Relaxed structures: In0.5Ga0.5As0.5P0.5/In0.5Ga0.5P on GaAs(001)

Each layer is strained to the substrate's lattice, and an alloy is one quasirandom cell.

A superlattice of the two layers (As12Ga24In24P36), relaxed in r2SCAN:
96
Lattice="7.9917 0 0 0 7.9917 0 0 0 34.5896" pbc="T T T"
Ga 7.903 3.982 0.649
Ga 4.063 3.992 0.698
Ga 4.044 7.991 0.657
In 7.949 7.99 0.668
As 1.975 4.014 1.977
P 5.995 3.91 2.083
As 2.107 7.979 2.101
As 5.887 0.098 2.23
Ga 5.961 2.101 3.623
In 5.987 5.91 3.63
In 2.029 2.046 3.662
In 2.001 5.952 3.681
P 7.869 2.025 5.005
P 4.117 2.13 5.122
P 7.974 5.983 5.156
As 4.012 5.873 5.298
In 7.899 0.049 6.585
In 4.074 0.098 6.641
In 7.96 3.956 6.639
Ga 4.042 3.895 6.693
P 2.096 3.868 8.03
As 1.973 0.123 8.144
P 5.906 3.973 8.145
P 6.006 0.011 8.257
Ga 6.01 2.028 9.52
In 2.041 5.912 9.523
Ga 5.958 5.957 9.49
Ga 1.982 2.088 9.558
P 7.975 2.125 10.84
As 4.014 2.009 10.955
As 7.877 5.863 10.963
As 4.118 5.986 11.083
In 7.967 0.083 12.322
Ga 4.044 0.047 12.422
Ga 4.079 3.947 12.438
Ga 7.897 3.894 12.394
As 1.987 3.952 13.701
As 2.075 0.031 13.821
P 5.992 3.855 13.837
As 5.941 0.135 13.936
In 1.981 5.947 15.336
In 6.016 5.922 15.295
Ga 5.968 2.074 15.413
In 2.032 2.038 15.451
P 7.878 2.1 16.812
P 4.119 2.019 16.912
P 7.981 5.897 16.852
As 4.013 5.981 16.927
Ga 7.953 3.997 18.226
Ga 4.05 0.038 18.266
In 7.949 0.006 18.255
Ga 4.033 3.958 18.283
P 1.987 3.966 19.498
P 2.111 0.034 19.597
P 6.003 4.069 19.622
P 5.889 7.911 19.735
In 2.035 2.037 21.119
In 5.97 2.032 21.132
In 2.036 5.961 21.052
Ga 5.956 5.952 21.068
P 7.887 5.992 22.421
P 4.102 5.886 22.544
P 0.01 1.99 22.595
P 3.999 2.11 22.698
Ga 4.037 4.043 24.036
In 7.96 4.044 24.033
In 7.95 7.934 24.038
In 4.03 7.95 24.034
P 2.109 4.109 25.399
P 5.888 4.005 25.512
P 1.995 7.878 25.514
P 5.989 0.002 25.626
In 2.03 2.032 26.863
Ga 5.952 2.035 26.883
Ga 2.036 5.957 26.858
Ga 5.96 5.967 26.869
P 0.002 5.885 28.115
P 7.883 2.111 28.232
P 3.997 5.996 28.226
P 4.096 1.989 28.345
Ga 4.019 4.035 29.578
Ga 7.95 4.042 29.584
Ga 4.028 7.945 29.621
In 7.965 7.953 29.58
P 2.001 4.016 30.831
P 5.969 4.114 30.941
P 2.092 7.977 30.961
P 5.905 7.865 31.053
In 2.039 2.047 32.404
In 5.953 2.027 32.381
Ga 5.952 5.951 32.442
In 2.025 5.948 32.463
P 7.867 5.892 33.83
P 7.98 2.092 33.855
P 4.109 5.97 33.939
P 4.009 2.013 33.98
